Relaxed crystal structures

RbAgCl2 (Cmcm), relaxed in HSE06:
{"group": "Cmcm", "cell": {"a": 4.393, "b": 14.873, "c": 7.584}, "sites": [["Rb", "4c", 0, 0.3852, 0.25], ["Ag", "4c", 0, 0.124, 0.25], ["Cl", "4a", 0, 0, 0], ["Cl", "4c", 0, 0.7137, 0.25]]}

Cs2AgSbCl6 (Fm-3m), relaxed in HSE06:
{"group": "Fm-3m", "cell": {"a": 10.79}, "sites": [["Cs", "8c", 0.25, 0.25, 0.25], ["Ag", "4b", 0.5, 0.5, 0.5], ["Sb", "4a", 0, 0, 0], ["Cl", "24e", 0.2453, 0, 0]]}

AgBiSCl2 (Cmcm), relaxed in HSE06:
{"group": "Cmcm", "cell": {"a": 4.039, "b": 14.186, "c": 8.663}, "sites": [["Ag", "4a", 0, 0, 0], ["Bi", "4c", 0, 0.2931, 0.25], ["S", "4c", 0, 0.916, 0.25], ["Cl", "8f", 0, 0.6597, 0.0607]]}

Ag4BrCl3 (Pm-3m), relaxed in HSE06:
{"group": "Pm-3m", "cell": {"a": 5.666}, "sites": [["Br", "1a", 0, 0, 0], ["Cl", "3c", 0, 0.5, 0.5], ["Ag", "1b", 0.5, 0.5, 0.5], ["Ag", "3d", 0.5, 0, 0]]}

Cs2AgAsCl6 (Fm-3m), relaxed in HSE06:
{"group": "Fm-3m", "cell": {"a": 10.513}, "sites": [["Cs", "8c", 0.25, 0.25, 0.25], ["Ag", "4b", 0.5, 0.5, 0.5], ["As", "4a", 0, 0, 0], ["Cl", "24e", 0.2378, 0, 0]]}

Rb2AgAsCl6 (Fm-3m), relaxed in HSE06:
{"group": "Fm-3m", "cell": {"a": 10.399}, "sites": [["Rb", "8c", 0.25, 0.25, 0.25], ["Ag", "4b", 0.5, 0.5, 0.5], ["As", "4a", 0, 0, 0], ["Cl", "24e", 0.2392, 0, 0]]}

Cs2AgAuCl6 (I4/mmm), relaxed in HSE06:
{"group": "I4/mmm", "cell": {"a": 7.447, "c": 11.48}, "sites": [["Cs", "4d", 0, 0.5, 0.25], ["Au", "2a", 0, 0, 0], ["Ag", "2b", 0, 0, 0.5], ["Cl", "8h", 0.2189, 0.2189, 0], ["Cl", "4e", 0, 0, 0.2919]]}

K2AgAsCl6 (Fm-3m), relaxed in HSE06:
{"group": "Fm-3m", "cell": {"a": 10.344}, "sites": [["K", "8c", 0.25, 0.25, 0.25], ["Ag", "4b", 0.5, 0.5, 0.5], ["As", "4a", 0, 0, 0], ["Cl", "24e", 0.24, 0, 0]]}

Rb2AgSbCl6 (Fm-3m), relaxed in HSE06:
{"group": "Fm-3m", "cell": {"a": 10.709}, "sites": [["Rb", "8c", 0.25, 0.25, 0.25], ["Ag", "4b", 0.5, 0.5, 0.5], ["Sb", "4a", 0, 0, 0], ["Cl", "24e", 0.2463, 0, 0]]}
